Relaxed structures from a DFT study of the etch step (*Si)2Si(OH)2 + HF(g) → (*Si)SiF(OH)2 + *SiH (HF breaking the Si-Si back bond; once the site has reacted with 1 H2O) on Si(100)-(2×1), with one H on each dimer atom

They can include metastable forms and reference structures, such as a clean host or a free molecule. Learned potentials proposed many of the starting structures, and made any amorphous part.

A slab (FH27O2Si56), relaxed in r2SCAN+rVV10 with the first 32 atoms held:
86
Lattice="10.8715 0 0 0 10.8715 0 0 0 25" pbc="T T F"
H 0.806 0.806 6.005
H 6.239 0.804 6
H 1.912 1.912 6.005
H 7.35 1.914 6
H 3.524 3.524 6.005
H 8.957 3.522 6
H 4.63 4.63 6.005
H 10.068 4.632 6
H 0.804 6.239 6
H 6.242 6.242 6.005
H 7.348 7.348 6.005
H 1.914 7.35 6
H 3.522 8.957 6
H 8.959 8.959 6.005
H 4.632 10.068 6
H 10.066 10.066 6.005
Si 0 0 6.928
Si 5.436 0 6.928
Si 2.718 2.718 6.928
Si 8.154 2.718 6.928
Si 0 5.436 6.928
Si 5.436 5.436 6.928
Si 2.718 8.154 6.928
Si 8.154 8.154 6.928
Si 4.077 1.359 8.287
Si 9.513 1.359 8.287
Si 1.359 4.077 8.287
Si 6.795 4.077 8.287
Si 4.077 6.795 8.287
Si 9.513 6.795 8.287
Si 1.359 9.513 8.287
Si 6.795 9.513 8.287
Si 8.128 0.026 9.644
Si 0 2.731 9.643
Si 5.461 2.693 9.646
Si 8.159 5.419 9.641
Si 2.693 5.463 9.646
Si 0.021 8.134 9.641
Si 5.42 8.154 9.645
Si 2.736 10.863 9.641
Si 4.08 4.081 10.917
Si 9.514 9.516 10.916
Si 1.391 1.38 10.96
Si 9.512 4.076 11.033
Si 6.768 6.76 10.964
Si 4.075 9.508 11.039
Si 6.791 1.357 11.09
Si 1.359 6.807 11.082
Si 0.009 0.003 12.235
Si 8.142 8.157 12.225
Si 2.769 2.753 12.293
Si 5.392 5.392 12.312
Si 8.178 2.739 12.448
Si 10.837 5.439 12.436
Si 2.721 8.191 12.462
Si 5.412 10.84 12.454
Si 9.582 1.288 13.704
Si 1.374 4.017 13.696
Si 4.129 6.777 13.735
Si 9.424 6.872 13.707
Si 6.853 9.427 13.716
Si 1.292 9.607 13.737
Si 4.026 1.397 13.75
Si 6.758 4.121 13.752
Si 0.489 2.215 14.931
Si 10.344 8.686 14.911
Si 8.642 10.373 14.918
Si 2.203 0.524 14.97
Si 5.688 2.463 15.031
Si 2.719 5.41 15.017
Si 7.65 5.946 14.952
Si 5.944 7.649 14.968
H 6.737 1.401 15.117
H 0.795 6.428 15.768
O 3.733 4.629 16.045
O 1.718 6.313 16.02
H 0.108 2.611 16.322
H 8.057 5.587 16.343
H 10.683 8.309 16.318
H 8.304 10.719 16.328
H 2.55 0.209 16.381
H 5.358 2.777 16.44
H 2.392 7.716 16.418
H 5.607 8.03 16.366
F 2.877 8.532 16.497
H 3.352 4.081 16.737

A slab (FH27O2Si56), relaxed in r2SCAN+rVV10 with the first 32 atoms held:
86
Lattice="10.8715 0 0 0 10.8715 0 0 0 25" pbc="T T F"
H 0.806 0.806 6.005
H 6.239 0.804 6
H 1.912 1.912 6.005
H 7.35 1.914 6
H 3.524 3.524 6.005
H 8.957 3.522 6
H 4.63 4.63 6.005
H 10.068 4.632 6
H 0.804 6.239 6
H 6.242 6.242 6.005
H 7.348 7.348 6.005
H 1.914 7.35 6
H 3.522 8.957 6
H 8.959 8.959 6.005
H 4.632 10.068 6
H 10.066 10.066 6.005
Si 0 0 6.928
Si 5.436 0 6.928
Si 2.718 2.718 6.928
Si 8.154 2.718 6.928
Si 0 5.436 6.928
Si 5.436 5.436 6.928
Si 2.718 8.154 6.928
Si 8.154 8.154 6.928
Si 4.077 1.359 8.287
Si 9.513 1.359 8.287
Si 1.359 4.077 8.287
Si 6.795 4.077 8.287
Si 4.077 6.795 8.287
Si 9.513 6.795 8.287
Si 1.359 9.513 8.287
Si 6.795 9.513 8.287
Si 8.131 0.022 9.643
Si -0.001 2.732 9.642
Si 5.461 2.693 9.644
Si 8.157 5.421 9.642
Si 2.692 5.465 9.646
Si 0.023 8.133 9.643
Si 5.418 8.156 9.646
Si 2.736 10.86 9.643
Si 4.078 4.081 10.913
Si 9.514 9.514 10.918
Si 1.386 1.376 10.957
Si 9.519 4.084 11.031
Si 6.767 6.766 10.964
Si 4.069 9.501 11.047
Si 6.792 1.354 11.083
Si 1.363 6.808 11.087
Si 0.009 0.001 12.238
Si 8.145 8.153 12.23
Si 2.762 2.753 12.284
Si 5.387 5.398 12.305
Si 8.188 2.731 12.432
Si 10.844 5.443 12.443
Si 5.417 10.834 12.449
Si 2.721 8.184 12.484
Si 9.583 1.292 13.703
Si 4.015 1.386 13.73
Si 1.384 4.018 13.699
Si 6.779 4.132 13.718
Si 9.439 6.882 13.714
Si 6.857 9.428 13.718
Si 1.287 9.609 13.75
Si 4.135 6.76 13.763
Si 0.487 2.224 14.93
Si 7.665 5.945 14.943
Si 10.343 8.687 14.933
Si 8.646 10.376 14.914
Si 2.198 0.532 14.976
Si 5.649 2.513 14.987
Si 5.957 7.646 14.974
Si 2.672 5.435 15.057
H 6.663 1.488 15.365
O 1.628 6.556 15.746
H 0.098 2.619 16.317
H 5.175 3.007 16.317
H 3.942 4.01 16.323
H 8.059 5.562 16.333
H 2.406 7.848 16.254
H 8.289 10.74 16.316
H 2.555 0.236 16.387
O 3.291 4.719 16.392
H 0.999 6.21 16.389
H 5.636 8.017 16.378
H 10.638 8.358 16.358
F 2.968 8.6 16.422

A slab (FH27O2Si56), relaxed in r2SCAN+rVV10 with the first 32 atoms held:
86
Lattice="10.8715 0 0 0 10.8715 0 0 0 25" pbc="T T F"
H 0.806 0.806 6.005
H 6.239 0.804 6
H 1.912 1.912 6.005
H 7.35 1.914 6
H 3.524 3.524 6.005
H 8.957 3.522 6
H 4.63 4.63 6.005
H 10.068 4.632 6
H 0.804 6.239 6
H 6.242 6.242 6.005
H 7.348 7.348 6.005
H 1.914 7.35 6
H 3.522 8.957 6
H 8.959 8.959 6.005
H 4.632 10.068 6
H 10.066 10.066 6.005
Si 0 0 6.928
Si 5.436 0 6.928
Si 2.718 2.718 6.928
Si 8.154 2.718 6.928
Si 0 5.436 6.928
Si 5.436 5.436 6.928
Si 2.718 8.154 6.928
Si 8.154 8.154 6.928
Si 4.077 1.359 8.287
Si 9.513 1.359 8.287
Si 1.359 4.077 8.287
Si 6.795 4.077 8.287
Si 4.077 6.795 8.287
Si 9.513 6.795 8.287
Si 1.359 9.513 8.287
Si 6.795 9.513 8.287
Si 8.129 0.025 9.643
Si 5.458 2.693 9.645
Si 10.869 2.734 9.646
Si 8.163 5.419 9.641
Si 2.692 5.461 9.646
Si 0.022 8.13 9.641
Si 5.42 8.155 9.644
Si 2.734 10.868 9.64
Si 4.074 4.075 10.92
Si 9.511 9.51 10.914
Si 1.39 1.385 10.964
Si 9.519 4.083 11.041
Si 6.773 6.763 10.96
Si 4.073 9.514 11.033
Si 6.793 1.359 11.085
Si 1.354 6.797 11.085
Si 8.147 8.149 12.232
Si 0.008 10.869 12.227
Si 2.759 2.759 12.311
Si 5.401 5.388 12.297
Si 8.175 2.745 12.445
Si 2.72 8.19 12.445
Si 5.416 10.842 12.447
Si 10.843 5.432 12.463
Si 9.57 1.28 13.689
Si 4.035 1.396 13.744
Si 1.409 4.049 13.747
Si 4.142 6.782 13.701
Si 9.43 6.874 13.724
Si 6.862 9.439 13.71
Si 1.276 9.582 13.726
Si 6.753 4.124 13.753
Si 2.217 0.49 14.946
Si 0.505 2.186 14.885
Si 5.942 7.66 14.946
Si 10.352 8.668 14.94
Si 8.657 10.364 14.915
Si 5.656 2.493 15.048
Si 7.644 5.95 14.954
Si 2.71 5.532 15.054
H 6.704 1.441 15.218
O 1.699 6.637 15.749
O 3.638 4.77 16.174
H 0.064 2.49 16.304
H 5.561 8.043 16.337
H 8.3 10.739 16.315
H 2.549 0.14 16.359
H 5.249 2.878 16.418
H 8.029 5.593 16.352
H 10.652 8.361 16.366
H 1.137 6.299 16.455
H 3.162 4.347 16.897
H 0.66 3.651 17.035
F 1.074 4.359 17.505

A slab (FH27O2Si56), relaxed in r2SCAN+rVV10 with the first 32 atoms held:
86
Lattice="10.8715 0 0 0 10.8715 0 0 0 25" pbc="T T F"
H 0.806 0.806 6.005
H 6.239 0.804 6
H 1.912 1.912 6.005
H 7.35 1.914 6
H 3.524 3.524 6.005
H 8.957 3.522 6
H 4.63 4.63 6.005
H 10.068 4.632 6
H 0.804 6.239 6
H 6.242 6.242 6.005
H 7.348 7.348 6.005
H 1.914 7.35 6
H 3.522 8.957 6
H 8.959 8.959 6.005
H 4.632 10.068 6
H 10.066 10.066 6.005
Si 0 0 6.928
Si 5.436 0 6.928
Si 2.718 2.718 6.928
Si 8.154 2.718 6.928
Si 0 5.436 6.928
Si 5.436 5.436 6.928
Si 2.718 8.154 6.928
Si 8.154 8.154 6.928
Si 4.077 1.359 8.287
Si 9.513 1.359 8.287
Si 1.359 4.077 8.287
Si 6.795 4.077 8.287
Si 4.077 6.795 8.287
Si 9.513 6.795 8.287
Si 1.359 9.513 8.287
Si 6.795 9.513 8.287
Si 8.131 0.021 9.64
Si 0 2.735 9.649
Si 5.451 2.692 9.644
Si 8.173 5.415 9.622
Si 2.692 5.459 9.646
Si 0.026 8.121 9.641
Si 5.414 8.169 9.641
Si 2.728 0.007 9.664
Si 4.081 4.087 10.926
Si 6.815 6.793 10.909
Si 9.523 9.515 10.905
Si 1.397 1.422 11
Si 9.505 4.072 11.033
Si 6.782 1.349 11.076
Si 1.345 6.776 11.092
Si 4.056 9.497 11.061
Si 5.474 5.413 12.218
Si 8.158 8.161 12.227
Si 0.018 10.863 12.223
Si 8.175 2.712 12.433
Si 2.764 2.823 12.373
Si 10.808 5.423 12.463
Si 2.706 8.143 12.478
Si 5.409 10.845 12.455
Si 9.54 1.227 13.678
Si 6.779 4.139 13.698
Si 4.222 6.747 13.653
Si 9.424 6.88 13.729
Si 6.846 9.423 13.708
Si 1.269 9.567 13.731
Si 4.02 1.397 13.754
Si 1.29 4.019 13.809
H 3.561 5.681 14.455
Si 2.197 0.479 14.949
Si 0.432 2.115 14.907
Si 5.953 7.64 14.945
Si 8.618 10.347 14.921
Si 5.489 2.705 15.034
Si 7.654 5.939 14.952
Si 10.336 8.673 14.955
F 1.787 6.816 15.571
H 6.41 1.822 15.806
Si 1.531 5.252 15.795
H 4.767 3.505 16.07
H 0.048 2.44 16.318
H 8.011 5.559 16.349
H 5.54 8.022 16.326
H 8.251 10.757 16.308
H 2.543 0.122 16.356
H 10.66 8.352 16.37
O 0.037 5.3 16.458
H 3.402 4.296 16.608
H 10.578 4.477 16.827
O 2.555 4.651 16.901

A slab (FH27O2Si56), relaxed in r2SCAN+rVV10 with the first 32 atoms held:
86
Lattice="10.8715 0 0 0 10.8715 0 0 0 25" pbc="T T F"
H 0.806 0.806 6.005
H 6.239 0.804 6
H 1.912 1.912 6.005
H 7.35 1.914 6
H 3.524 3.524 6.005
H 8.957 3.522 6
H 4.63 4.63 6.005
H 10.068 4.632 6
H 0.804 6.239 6
H 6.242 6.242 6.005
H 7.348 7.348 6.005
H 1.914 7.35 6
H 3.522 8.957 6
H 8.959 8.959 6.005
H 4.632 10.068 6
H 10.066 10.066 6.005
Si 0 0 6.928
Si 5.436 0 6.928
Si 2.718 2.718 6.928
Si 8.154 2.718 6.928
Si 0 5.436 6.928
Si 5.436 5.436 6.928
Si 2.718 8.154 6.928
Si 8.154 8.154 6.928
Si 4.077 1.359 8.287
Si 9.513 1.359 8.287
Si 1.359 4.077 8.287
Si 6.795 4.077 8.287
Si 4.077 6.795 8.287
Si 9.513 6.795 8.287
Si 1.359 9.513 8.287
Si 6.795 9.513 8.287
Si 8.13 0.023 9.64
Si 0.002 2.732 9.649
Si 5.45 2.692 9.646
Si 8.176 5.413 9.621
Si 2.692 5.458 9.646
Si 0.026 8.122 9.641
Si 5.413 8.169 9.64
Si 2.728 0.008 9.665
Si 4.079 4.086 10.928
Si 6.815 6.792 10.905
Si 9.526 9.518 10.903
Si 1.4 1.425 11.005
Si 9.506 4.069 11.033
Si 6.783 1.349 11.077
Si 1.345 6.774 11.09
Si 4.055 9.497 11.06
Si 5.476 5.412 12.216
Si 8.153 8.167 12.219
Si 0.018 10.864 12.226
Si 8.179 2.71 12.436
Si 2.762 2.827 12.381
Si 10.812 5.418 12.46
Si 2.707 8.14 12.476
Si 5.405 10.847 12.455
Si 4.221 6.742 13.649
Si 9.548 1.232 13.687
Si 6.78 4.137 13.697
Si 9.417 6.878 13.71
Si 6.84 9.424 13.702
Si 1.278 9.571 13.729
Si 4.019 1.399 13.758
Si 1.283 4.016 13.819
H 3.559 5.668 14.438
Si 0.427 2.122 14.937
Si 7.651 5.942 14.943
Si 5.949 7.639 14.94
Si 10.33 8.675 14.929
Si 8.613 10.349 14.916
Si 2.193 0.485 14.954
Si 5.496 2.7 15.035
F 1.855 6.821 15.628
H 6.426 1.81 15.788
Si 1.538 5.252 15.802
H 4.785 3.492 16.081
H 0.051 2.449 16.34
H 8.022 5.572 16.34
H 5.542 8.023 16.324
H 10.643 8.327 16.348
H 8.252 10.74 16.309
H 2.551 0.11 16.353
O 0.03 5.22 16.429
H 3.401 4.296 16.628
H 10.534 6.062 16.713
O 2.54 4.623 16.911

A slab (FH27O2Si56), relaxed in r2SCAN+rVV10 with the first 32 atoms held:
86
Lattice="10.8715 0 0 0 10.8715 0 0 0 25" pbc="T T F"
H 0.806 0.806 6.005
H 6.239 0.804 6
H 1.912 1.912 6.005
H 7.35 1.914 6
H 3.524 3.524 6.005
H 8.957 3.522 6
H 4.63 4.63 6.005
H 10.068 4.632 6
H 0.804 6.239 6
H 6.242 6.242 6.005
H 7.348 7.348 6.005
H 1.914 7.35 6
H 3.522 8.957 6
H 8.959 8.959 6.005
H 4.632 10.068 6
H 10.066 10.066 6.005
Si 0 0 6.928
Si 5.436 0 6.928
Si 2.718 2.718 6.928
Si 8.154 2.718 6.928
Si 0 5.436 6.928
Si 5.436 5.436 6.928
Si 2.718 8.154 6.928
Si 8.154 8.154 6.928
Si 4.077 1.359 8.287
Si 9.513 1.359 8.287
Si 1.359 4.077 8.287
Si 6.795 4.077 8.287
Si 4.077 6.795 8.287
Si 9.513 6.795 8.287
Si 1.359 9.513 8.287
Si 6.795 9.513 8.287
Si 8.13 0.022 9.64
Si 0.001 2.733 9.649
Si 5.451 2.692 9.645
Si 8.175 5.414 9.623
Si 2.691 5.458 9.646
Si 0.026 8.122 9.641
Si 5.414 8.167 9.641
Si 2.729 0.007 9.663
Si 4.081 4.088 10.925
Si 6.814 6.791 10.911
Si 9.523 9.515 10.903
Si 1.399 1.424 11.002
Si 9.506 4.071 11.035
Si 6.781 1.348 11.077
Si 1.345 6.776 11.091
Si 4.057 9.498 11.058
Si 5.472 5.412 12.22
Si 8.158 8.161 12.225
Si 0.017 10.863 12.222
Si 8.17 2.717 12.434
Si 2.773 2.817 12.375
Si 10.81 5.424 12.464
Si 2.706 8.146 12.473
Si 5.406 10.845 12.456
Si 4.214 6.745 13.649
Si 9.535 1.227 13.674
Si 6.766 4.13 13.704
Si 9.421 6.879 13.729
Si 6.842 9.422 13.703
Si 1.27 9.568 13.728
Si 4.033 1.402 13.763
Si 1.294 4.014 13.805
H 3.541 5.686 14.443
Si 2.202 0.478 14.944
Si 0.432 2.108 14.9
Si 7.647 5.936 14.943
Si 5.947 7.637 14.938
Si 8.618 10.344 14.915
Si 10.335 8.671 14.951
Si 5.481 2.713 15.065
F 1.817 6.804 15.663
H 6.435 1.804 15.768
Si 1.523 5.235 15.788
H 4.742 3.487 16.092
H 0.042 2.447 16.309
H 8.007 5.559 16.341
H 5.541 8.021 16.322
H 8.253 10.751 16.304
H 2.537 0.119 16.354
H 10.658 8.348 16.366
O 0.025 5.296 16.458
H 10.464 4.451 16.609
O 2.614 4.558 16.791
H 2.611 4.835 17.711

A slab (FH27O2Si56), relaxed in r2SCAN+rVV10 with the first 32 atoms held:
86
Lattice="10.8715 0 0 0 10.8715 0 0 0 25" pbc="T T F"
H 0.806 0.806 6.006
H 6.239 0.804 6
H 1.912 1.912 6.006
H 7.35 1.914 6
H 3.524 3.524 6.006
H 8.957 3.522 6
H 4.63 4.63 6.006
H 10.068 4.632 6
H 0.804 6.239 6
H 6.242 6.242 6.006
H 7.348 7.348 6.006
H 1.914 7.35 6
H 3.522 8.957 6
H 8.959 8.959 6.006
H 4.632 10.068 6
H 10.066 10.066 6.006
Si 0 0 6.928
Si 5.436 0 6.928
Si 2.718 2.718 6.928
Si 8.154 2.718 6.928
Si 0 5.436 6.928
Si 5.436 5.436 6.928
Si 2.718 8.154 6.928
Si 8.154 8.154 6.928
Si 4.077 1.359 8.287
Si 9.513 1.359 8.287
Si 1.359 4.077 8.287
Si 6.795 4.077 8.287
Si 4.077 6.795 8.287
Si 9.513 6.795 8.287
Si 1.359 9.513 8.287
Si 6.795 9.513 8.287
Si 8.129 0.023 9.64
Si 0.001 2.734 9.649
Si 5.45 2.692 9.646
Si 8.177 5.413 9.622
Si 2.692 5.457 9.646
Si 0.026 8.122 9.641
Si 5.414 8.168 9.64
Si 2.729 0.007 9.665
Si 4.082 4.089 10.929
Si 6.816 6.792 10.906
Si 9.523 9.516 10.903
Si 1.401 1.427 11.001
Si 9.507 4.071 11.036
Si 6.781 1.348 11.078
Si 1.346 6.776 11.089
Si 4.056 9.496 11.061
Si 5.475 5.418 12.218
Si 8.155 8.163 12.223
Si 0.016 10.867 12.217
Si 8.168 2.718 12.434
Si 2.769 2.822 12.379
Si 10.814 5.422 12.463
Si 2.71 8.137 12.475
Si 5.404 10.845 12.457
Si 9.537 1.232 13.673
Si 6.765 4.132 13.703
Si 4.21 6.734 13.658
Si 9.416 6.872 13.72
Si 6.833 9.414 13.706
Si 1.276 9.572 13.716
Si 4.032 1.405 13.763
Si 1.298 4.027 13.816
H 3.55 5.637 14.415
Si 2.201 0.479 14.942
Si 0.433 2.114 14.901
Si 7.648 5.934 14.947
Si 5.941 7.629 14.949
Si 10.322 8.684 14.913
Si 8.604 10.354 14.913
Si 5.47 2.725 15.066
H 6.417 1.826 15.79
Si 1.574 5.227 15.817
O 1.996 6.807 15.797
H 4.723 3.513 16.079
H 2.533 0.109 16.35
H 0.044 2.437 16.313
H 8.024 5.555 16.34
H 1.398 7.37 16.303
H 5.543 8.021 16.332
H 10.655 8.358 16.337
H 8.257 10.747 16.31
O 0.093 5.264 16.521
H 10.533 4.424 16.7
F 2.58 4.433 16.766
